Relaxed point defects in Cu2ZnSiTeSe3 (Cm)

Each is one defect in a periodic cell, named by the atoms that it adds and removes. Nearby atoms may have rearranged, and its site needn't be the most stable one. Unless it was free, the lattice is the bulk crystal's, which may come from another functional.

Pd in place of one Cu atom (Cu11PdSe18Si6Te6Zn6, charge +1), relaxed in r2SCAN:
48
Lattice="7.9517 -3.9651 -5.6459 4.0701 -7.9302 5.6434 -4.0701 -7.9302 -5.6434" pbc="T T T"
Se 4.002 -7.919 -7.137
Te 3.835 -11.881 -7.043
Cu 3.96 -13.999 -5.668
Cu -0.068 -10.016 -5.67
Cu 3.933 -9.788 -5.637
Cu 3.963 -6.062 -5.615
Se 1.95 -14.002 -4.357
Se 5.883 -17.927 -4.26
Se 5.949 -13.772 -4.317
Se -2.049 -10.009 -4.3
Se 5.95 -10.023 -4.325
Se 1.925 -9.788 -4.322
Se 1.954 -6.059 -4.299
Se -1.981 -5.8 -4.252
Se 5.965 -5.801 -4.299
Zn 2.055 -11.907 -2.98
Zn 6.057 -7.926 -2.95
Zn 6.032 -15.851 -2.903
Si 9.912 -15.844 -2.893
Si 5.904 -11.894 -2.944
Zn -1.993 -7.906 -2.919
Si 1.901 -7.935 -2.922
Si 9.895 -7.942 -2.948
Zn 2.043 -3.963 -2.93
Si 5.879 -3.93 -2.903
Se 4.066 -11.907 -1.545
Se 0.054 -7.949 -1.498
Se 8.081 -7.938 -1.526
Se 4.049 -3.978 -1.494
Te 3.873 -15.839 -1.399
Te -0.072 -11.946 -1.418
Te 7.914 -11.911 -1.418
Te 3.921 -7.947 -1.412
Te -0.081 -3.894 -1.356
Pd 0.029 -14.151 -0.073
Cu 4.043 -13.734 0.002
Cu 4.011 -10.059 -0.021
Cu -0.015 -9.834 -0.029
Cu 8.011 -9.809 -0.025
Cu -0.014 -6.054 -0.037
Cu 4.006 -5.852 -0.008
Cu 0.013 -1.725 -0.008
Se 1.996 -10.069 1.292
Se 6.017 -9.839 1.29
Se 1.994 -5.828 1.293
Zn 2.003 -7.954 2.6
Si 5.99 -7.952 2.644
Se 4.076 -7.988 3.946

Pd in place of one Cu atom (Cu11PdSe18Si6Te6Zn6, charge -1), loosely relaxed in r2SCAN:
48
Lattice="7.9517 -3.9651 -5.6459 4.0701 -7.9302 5.6434 -4.0701 -7.9302 -5.6434" pbc="T T T"
Se 4.054 -7.927 -7.159
Te 3.811 -11.881 -7.091
Cu 3.95 -13.967 -5.657
Cu -0.074 -9.989 -5.687
Cu 3.927 -9.799 -5.654
Cu 7.966 -9.935 -5.624
Cu 3.972 -6.07 -5.627
Pd 7.718 -17.453 -5.111
Se 5.965 -13.763 -4.374
Se 5.572 -18.157 -4.306
Se 1.952 -14.01 -4.325
Se -2.066 -9.957 -4.326
Se 5.937 -10.05 -4.338
Se 1.927 -9.783 -4.324
Se 1.957 -6.052 -4.319
Se 5.963 -5.905 -4.3
Se -1.959 -5.782 -4.267
Zn 6.361 -16.027 -3.258
Zn 2.026 -11.908 -2.955
Si 5.893 -11.934 -2.97
Zn 6.047 -7.979 -2.956
Zn -1.96 -7.88 -2.93
Si 1.901 -7.918 -2.933
Si 5.813 -4.054 -2.895
Zn 2.044 -3.977 -2.91
Te 4.043 -15.884 -1.552
Se 4.065 -11.926 -1.546
Te 7.898 -11.927 -1.453
Se 8.073 -7.9 -1.538
Se 0.084 -7.84 -1.512
Te -0.089 -11.797 -1.428
Te 3.912 -7.967 -1.413
Se 4.019 -4.048 -1.43
Te -0.065 -3.855 -1.358
Cu 4.043 -13.843 -0.066
Cu 7.759 -9.797 -0.148
Cu 3.958 -10.079 -0.005
Cu 0.038 -9.695 -0.022
Cu 0.006 -1.705 -0.019
Cu 3.981 -5.914 0.066
Se 2 -9.986 1.37
Se 5.922 -9.819 1.355
Se 1.986 -5.804 1.377
Si 2.022 -11.869 2.745
Si 5.977 -7.934 2.746
Si 1.984 -3.9 2.716
Zn 2.191 -7.902 2.776
Se 4.194 -7.736 4.19

Pd in place of one Cu atom (Cu11PdSe18Si6Te6Zn6, atomic moments summing to 0.8 μB), loosely relaxed in r2SCAN:
48
Lattice="7.9517 -3.9651 -5.6459 4.0701 -7.9302 5.6434 -4.0701 -7.9302 -5.6434" pbc="T T T"
Te 3.821 -11.885 -7.054
Se 4.005 -7.924 -7.148
Cu 3.957 -13.993 -5.666
Cu -0.074 -10.014 -5.656
Cu 3.933 -9.797 -5.639
Cu 3.965 -6.062 -5.623
Se 1.946 -14.003 -4.353
Se 5.863 -17.927 -4.256
Se 5.944 -13.771 -4.321
Se -2.067 -10.001 -4.305
Se 5.946 -10.025 -4.33
Se 1.925 -9.79 -4.322
Se 1.959 -6.059 -4.301
Se -1.972 -5.807 -4.256
Se 5.955 -5.807 -4.3
Zn 2.042 -11.909 -2.968
Zn 6.025 -15.853 -2.898
Si 9.918 -15.852 -2.903
Si 5.904 -11.895 -2.948
Zn -1.988 -7.904 -2.919
Si 1.894 -7.934 -2.926
Zn 6.054 -7.927 -2.948
Zn 2.039 -3.963 -2.926
Si 5.865 -3.933 -2.91
Se 4.07 -11.906 -1.549
Se 0.058 -7.948 -1.502
Se 8.079 -7.935 -1.529
Se 4.046 -3.976 -1.487
Te 3.863 -15.842 -1.405
Te -0.09 -11.948 -1.433
Te 7.921 -11.913 -1.436
Te 3.914 -7.951 -1.416
Te -0.089 -3.91 -1.371
Pd 0.027 -14.15 -0.033
Cu 4.05 -13.737 0
Cu 4.008 -10.06 -0.01
Cu -0.025 -9.847 -0.038
Cu 8.01 -9.815 -0.035
Cu -0.012 -6.054 -0.034
Cu 4.003 -5.859 -0.005
Cu 0.001 -1.757 -0.004
Se 1.984 -10.071 1.285
Se 6.016 -9.84 1.288
Se 1.988 -5.824 1.295
Zn 2.034 -7.958 2.598
Si 5.973 -7.957 2.648
Si 1.946 -3.966 2.693
Se 4.082 -7.996 3.955
